Relaxed crystal structures

NpO3 (I4/mcm), relaxed in r2SCAN:
{"group": "I4/mcm", "cell": {"a": 5.776, "c": 8.202}, "sites": [["Np", "4c", 0, 0, 0], ["O", "4a", 0, 0, 0.25], ["O", "8h", 0.227, 0.727, 0]]}

NpO3 (I4/mcm), relaxed in r2SCAN:
{"group": "I4/mcm", "cell": {"a": 5.9, "c": 8.241}, "sites": [["Np", "4d", 0, 0.5, 0], ["O", "4b", 0, 0.5, 0.25], ["O", "8h", 0.2236, 0.7236, 0]]}

NpO3 (P4/mmm), relaxed in r2SCAN:
{"group": "P4/mmm", "cell": {"a": 5.921, "c": 11.564}, "sites": [["Np", "1a", 0, 0, 0], ["Np", "1c", 0.5, 0.5, 0], ["O", "2g", 0, 0, 0.1518], ["O", "4j", 0.273, 0.273, 0]]}

NpO3 (I4/mcm), relaxed in HSE06:
{"group": "I4/mcm", "cell": {"a": 5.919, "c": 8.212}, "sites": [["Np", "4d", 0, 0.5, 0], ["O", "4b", 0, 0.5, 0.25], ["O", "8h", 0.217, 0.717, 0]]}

NpO2 (Fm-3m), relaxed in HSE06:
{"group": "Fm-3m", "cell": {"a": 5.413}, "sites": [["Np", "4a", 0, 0, 0], ["O", "8c", 0.25, 0.25, 0.25]]}

NpPuO6 (P-1), relaxed in r2SCAN:
{"group": "P-1", "cell": {"a": 5.787, "b": 5.788, "c": 5.841, "alpha": 89.98, "beta": 60.67, "gamma": 60.76}, "sites": [["Np", "1a", 0, 0, 0], ["Pu", "1g", 0, 0.5, 0.5], ["O", "2i", 0.0388, 0.1888, 0.2384], ["O", "2i", 0.0391, 0.2395, 0.7729], ["O", "2i", 0.4284, 0.3321, 0.2836]]}

NpO3 (C2/c), relaxed in r2SCAN:
{"group": "C2/c", "cell": {"a": 10.06, "b": 5.809, "c": 5.931, "beta": 125.55}, "sites": [["Np", "4c", 0.25, 0.25, 0], ["O", "4e", 0, 0.7085, 0.25], ["O", "8f", 0.229, 0.0126, 0.1898]]}

NpWO6 (P-1), relaxed in r2SCAN:
{"group": "P-1", "cell": {"a": 5.461, "b": 5.548, "c": 9.57, "alpha": 73.53, "beta": 74.31, "gamma": 62.43}, "sites": [["Np", "1a", 0, 0, 0], ["Np", "1h", 0.5, 0.5, 0.5], ["W", "2i", 0.2377, 0.2543, 0.2557], ["O", "2i", 0.0388, 0.6843, 0.5911], ["O", "2i", 0.1067, 0.562, 0.1245], ["O", "2i", 0.1488, 0.0482, 0.1699], ["O", "2i", 0.3597, 0.8952, 0.8961], ["O", "2i", 0.4564, 0.3484, 0.3319], ["O", "2i", 0.4641, 0.8342, 0.3764]]}

CaNpO4 (C2/m), relaxed in r2SCAN:
{"group": "C2/m", "cell": {"a": 6.399, "b": 4.111, "c": 6.241, "beta": 111.5}, "sites": [["Ca", "2a", 0, 0, 0], ["Np", "2d", 0, 0.5, 0.5], ["O", "4i", 0.1452, 0, 0.4128], ["O", "4i", 0.3992, 0, 0.1654]]}

CaUO4 (R-3m), no spin, relaxed in r2SCAN:
{"group": "R-3m", "cell": {"a": 3.874, "c": 17.616}, "sites": [["Ca", "3a", 0, 0, 0], ["U", "3b", 0, 0, 0.5], ["O", "6c", 0, 0, 0.137], ["O", "6c", 0, 0, 0.3884]]}

UNpO6 (Fmmm), relaxed in r2SCAN:
{"group": "Fmmm", "cell": {"a": 8.35, "b": 8.376, "c": 8.276}, "sites": [["Np", "4a", 0, 0, 0], ["U", "4b", 0, 0, 0.5], ["O", "8g", 0.2262, 0, 0], ["O", "8h", 0, 0.2746, 0], ["O", "8i", 0, 0, 0.2467]]}

NpO3 (Pnma), relaxed in r2SCAN:
{"group": "Pbnm", "cell": {"a": 5.737, "b": 5.924, "c": 8.139}, "sites": [["Np", "4b", 0.5, 0, 0], ["O", "4c", 0.0583, 0.5041, 0.25], ["O", "8d", 0.7541, 0.2959, 0.0296]]}

NpO3 (C2/m), relaxed in r2SCAN:
{"group": "C2/m", "cell": {"a": 5.919, "b": 4.524, "c": 4.123, "beta": 101.38}, "sites": [["Np", "2a", 0, 0, 0], ["O", "2c", 0, 0, 0.5], ["O", "4i", 0.3224, 0, 0.1204]]}
